Relaxed structures from a DFT study of HfCp(NMe2)3 adsorbed on a free sheet of graphene

They can include metastable forms and reference structures, such as a clean host or a free molecule. Learned potentials proposed many of the starting structures, and made any amorphous part.

A slab (C61H23HfN3), relaxed in r2SCAN+rVV10 with the first atom held:
88
Lattice="12.2736 0 0 -6.1368 10.6293 0 0 0 24" pbc="T T F"
C 0 0 5.001
C 7.364 1.416 4.947
C 2.454 -0.001 4.98
C 4.909 -0.001 4.966
C 7.363 -0.001 4.953
C 9.818 -0.001 4.988
C -0.001 1.417 4.987
C 2.454 1.417 4.971
C 4.909 1.416 4.963
C 9.818 1.417 4.976
C 1.226 2.125 4.972
C 3.681 2.125 4.967
C 6.136 2.125 4.957
C 8.591 2.124 4.955
C 11.045 2.125 4.981
C -1.228 3.542 4.969
C 1.226 3.542 4.966
C 3.681 3.542 4.972
C 6.136 3.542 4.97
C 8.591 3.542 4.957
C -2.455 4.251 4.961
C 0 4.25 4.97
C 2.454 4.251 4.971
C 4.909 4.251 4.98
C 7.364 4.251 4.97
C -2.455 5.668 4.973
C 0 5.668 4.973
C 2.454 5.668 4.983
C 4.909 5.668 4.993
C 7.364 5.668 4.987
C -3.682 6.377 4.985
C -1.228 6.377 4.975
C 1.227 6.377 4.981
C 3.682 6.377 4.995
C 6.136 6.377 4.998
C -3.682 7.794 4.992
C -1.228 7.794 4.979
C 1.227 7.794 4.981
C 3.682 7.794 5
C 6.137 7.794 5.007
C -4.91 8.503 5.002
C -2.455 8.502 4.984
C -0.001 8.503 4.975
C 2.454 8.503 4.986
C 4.909 8.503 5.008
C -4.91 9.92 4.996
C -2.455 9.92 4.977
C 0 9.92 4.963
C 2.454 9.92 4.973
C 4.909 9.921 5.005
H 8.159 0.505 7.449
H 1.474 0.82 7.515
H 2.122 3.07 7.523
H 8.933 4.129 7.54
H -0.84 5.076 7.621
H 8.009 2.175 8.005
C 8.253 1.163 8.324
H 3.835 9.72 8.264
C 9.496 4.346 8.434
H 0.164 0.232 8.536
C 0.986 0.95 8.49
C 1.609 3.24 8.48
H 1.264 4.274 8.495
C -1.461 4.855 8.476
N 0.514 2.314 8.666
N 9.579 1.082 8.898
H 7.485 0.837 9.044
C 3.739 10.315 9.187
H 1.721 0.668 9.262
H 2.372 3.128 9.268
Hf -1.347 2.517 9.501
C 9.049 4.169 9.767
C -1.09 4.989 9.835
H 2.935 9.859 9.784
H 4.663 10.216 9.76
H 8.087 3.78 10.066
H -0.137 5.339 10.205
C -2.183 4.57 10.634
N -0.895 1.731 11.332
H 1.171 2.073 11.296
H 9.364 1.294 11.736
H -2.208 4.549 11.713
C 0.385 1.799 12.001
C 10.327 1.352 12.252
H 0.652 0.831 12.451
H 10.524 0.366 12.7
H 0.387 2.54 12.817
H 10.223 2.067 13.084

A slab (C61H23HfN3), relaxed in r2SCAN+rVV10 with the first atom held:
88
Lattice="12.2736 0 0 -6.1368 10.6293 0 0 0 24" pbc="T T F"
C 0 0 5.001
C 2.455 -0.001 4.999
C 4.909 -0.001 4.993
C 7.364 -0.001 4.997
C 9.819 0 5.005
C 0 1.417 5.01
C 2.455 1.417 5.008
C 4.909 1.417 4.996
C 7.364 1.417 4.99
C 9.819 1.417 5.003
C -1.228 2.126 5.009
C 1.227 2.126 5.013
C 3.682 2.125 5.004
C 6.137 2.125 4.988
C 8.591 2.126 4.993
C -1.228 3.543 5.009
C 1.227 3.543 5.015
C 3.682 3.542 5.005
C 6.137 3.543 4.983
C 8.592 3.543 4.989
C -2.455 4.252 5
C -0.001 4.252 5.012
C 2.454 4.251 5.011
C 4.91 4.251 4.993
C 7.364 4.251 4.981
C -2.455 5.669 4.996
C -0.001 5.669 5.002
C 2.454 5.669 5.009
C 4.909 5.669 4.99
C 7.365 5.668 4.981
C -3.682 6.377 4.988
C -1.229 6.377 4.993
C 1.227 6.377 5.005
C 3.682 6.377 5.003
C 6.137 6.377 4.979
C -3.682 7.794 4.984
C -1.229 7.793 4.986
C 1.227 7.794 5.002
C 3.682 7.794 5.004
C 6.137 7.794 4.984
C -4.909 8.503 4.982
C -2.455 8.502 4.984
C -0.001 8.502 4.993
C 2.454 8.503 5.006
C 4.909 8.503 4.998
C -4.909 9.92 4.994
C -2.455 9.919 4.991
C 0 9.92 4.994
C 2.455 9.92 5.003
C 4.909 9.92 5.003
H 7.511 2.827 7.436
H -0.244 6.98 7.543
H -1.336 9.002 7.529
H 5.962 6.242 7.618
H 7.289 8.564 7.7
H 9.92 2.979 7.752
H 6.451 4.077 8.091
C 7.318 3.458 8.314
H -0.868 5.575 8.403
C -1.896 8.744 8.439
H -2.855 9.261 8.395
C -0.771 6.662 8.454
C 6.332 6.728 8.509
N -2.067 7.312 8.566
C 7.028 7.955 8.552
C 9.639 3.38 8.738
N 8.479 4.255 8.656
H 7.048 2.773 9.135
H -1.77 3.898 9.158
H -0.116 6.901 9.307
H -1.325 9.163 9.285
H 9.436 2.517 9.392
Hf 8.675 6.182 9.356
C 6.213 6.243 9.835
C 7.343 8.231 9.905
H 5.745 5.317 10.134
H -4.387 9.09 10.271
C 6.834 7.175 10.699
N -2.675 5.721 11.122
H -1.526 7.473 11.223
H 8.54 3.93 11.399
H 6.92 7.089 11.772
C -1.866 6.66 11.868
C 9.153 4.634 11.967
H -0.978 6.171 12.295
H -2.268 4.078 12.386
H -2.42 7.105 12.711
H 8.555 4.991 12.822

A slab (C61H23HfN3), relaxed in r2SCAN+rVV10 with the first atom held:
88
Lattice="12.2736 0 0 -6.1368 10.6293 0 0 0 24" pbc="T T F"
C 0 0 5.001
C 2.455 0 5.008
C 4.91 0 5.004
C 7.364 0 5.002
C 9.819 0 5.002
C 0 1.417 5.004
C 2.455 1.417 5.005
C 4.91 1.417 4.997
C 7.364 1.417 4.993
C 9.819 1.417 4.993
C -1.228 2.126 4.999
C 1.228 2.126 5.009
C 3.682 2.126 4.999
C 6.137 2.126 4.996
C 8.591 2.126 4.984
C -1.228 3.543 5.002
C 1.228 3.543 5.017
C 3.683 3.543 5.009
C 6.137 3.543 4.999
C 8.591 3.543 4.978
C -2.455 4.251 4.991
C 0 4.251 5.016
C 2.455 4.251 5.019
C 4.91 4.252 5.008
C 7.364 4.251 4.989
C -2.455 5.668 5.007
C 0 5.669 5.022
C 2.455 5.669 5.021
C 4.91 5.668 5.007
C 7.364 5.668 5.003
C -3.683 6.377 5.01
C -1.228 6.377 5.019
C 1.227 6.377 5.025
C 3.683 6.377 5.013
C 6.137 6.377 5.006
C -3.682 7.795 5.014
C -1.227 7.795 5.021
C 1.227 7.794 5.021
C 3.682 7.794 5.013
C 6.137 7.794 5.008
C -4.909 8.503 5.008
C -2.455 8.503 5.017
C 0 8.503 5.019
C 2.455 8.503 5.015
C 4.91 8.503 5.009
C -4.909 9.92 5.007
C -2.454 9.921 5.011
C 0 9.92 5.008
C 2.455 9.92 5.007
C 4.91 9.92 5.005
H 6.094 0.665 7.582
H 8.014 3.753 7.616
H 4.855 6.748 7.563
H 7.223 7.223 7.643
H 3.989 1.913 7.666
H 9.363 2.646 7.897
H 9.622 4.405 7.942
C 8.921 3.602 8.218
H 4.183 5.413 8.496
C 4.937 6.207 8.516
C 6.353 1.088 8.564
H 7.442 1.164 8.619
C 7.255 6.721 8.622
C 4.297 2.285 8.654
N 6.264 5.668 8.706
N 5.735 2.381 8.762
H 3.82 3.261 8.787
H 8.263 6.323 8.76
H 6.029 0.354 9.322
H 4.655 6.92 9.312
H 3.865 1.6 9.405
H 7.096 7.504 9.385
N 8.609 3.613 9.636
Hf 6.617 3.939 9.775
H 10.274 2.458 10.215
H -1.742 4.206 10.263
C 9.786 3.418 10.442
H 3.899 4.446 11.236
H 9.536 3.425 11.502
C 4.917 4.269 11.555
H 5.004 2.049 11.732
H 5.767 6.327 11.661
C 5.497 3.005 11.825
C 5.899 5.263 11.788
C 6.84 3.216 12.198
C 7.089 4.614 12.177
H 7.555 2.446 12.445
H 8.028 5.096 12.401

A slab (C61H23HfN3), relaxed in r2SCAN+rVV10 with the first atom held:
88
Lattice="12.2736 0 0 -6.1368 10.6293 0 0 0 24" pbc="T T F"
C 0 0 5.001
C 4.909 0 4.945
C -2.455 5.669 4.948
C 0 5.669 4.943
C -1.228 6.378 4.937
C 1.227 6.378 4.95
C -3.683 7.795 4.95
C -1.228 7.795 4.936
C -2.455 8.503 4.938
C 0 8.504 4.946
C -2.455 9.921 4.944
C 2.454 0 4.966
C 7.364 0 4.962
C 9.819 0 4.99
C 0 1.417 4.994
C 2.455 1.417 4.974
C 4.909 1.417 4.955
C 7.364 1.417 4.967
C 9.819 1.417 4.988
C -1.228 2.126 4.988
C 1.227 2.126 4.983
C 3.682 2.126 4.966
C 6.136 2.126 4.962
C 8.591 2.126 4.977
C -1.227 3.543 4.972
C 1.227 3.543 4.972
C 3.682 3.543 4.971
C 6.137 3.543 4.97
C 8.591 3.543 4.971
C -2.455 4.252 4.964
C 0 4.252 4.962
C 2.454 4.252 4.97
C 4.909 4.252 4.972
C 7.364 4.252 4.969
C 2.454 5.669 4.965
C 4.909 5.669 4.978
C 7.364 5.669 4.967
C -3.683 6.378 4.951
C 3.682 6.378 4.976
C 6.137 6.378 4.977
C 1.227 7.795 4.955
C 3.682 7.795 4.982
C 6.137 7.795 4.983
C -4.91 8.504 4.973
C 2.454 8.504 4.972
C 4.909 8.504 4.991
C -4.91 9.921 4.983
C 0 9.921 4.95
C 2.455 9.921 4.974
C 4.909 9.921 4.998
H -0.245 7.013 7.514
H -2.962 9.456 7.507
H 5.673 0.767 7.583
H -2.753 6.779 7.645
H 1.454 9.967 7.73
H 1.289 6.258 7.95
H -0.213 5.315 8.028
C 0.22 6.313 8.215
C -3.042 7.44 8.449
C -3.159 8.847 8.376
C 5.444 0.564 8.641
H 4.365 0.646 8.774
C 1.226 9.806 8.796
N -0.205 9.893 9.047
H 1.613 8.828 9.085
H 5.915 1.369 9.226
H 1.778 10.572 9.361
N 0.04 6.755 9.579
C -3.546 9.322 9.65
C -3.361 7.045 9.773
Hf -1.192 8.341 9.94
H -3.714 10.353 9.923
H -3.355 6.032 10.147
H 1.815 5.865 10.292
H 0.371 4.86 10.467
C 0.736 5.898 10.511
C -3.674 8.208 10.512
H 0.612 6.262 11.531
H -3.952 8.244 11.554
H 0.342 10.363 11.732
N -0.829 8.635 11.922
H -1.924 6.933 12.504
C -0.083 9.728 12.51
C -1.394 7.781 12.945
H 0.741 9.357 13.138
H -0.72 10.355 13.154
H -0.61 7.369 13.598
H -2.103 8.322 13.592
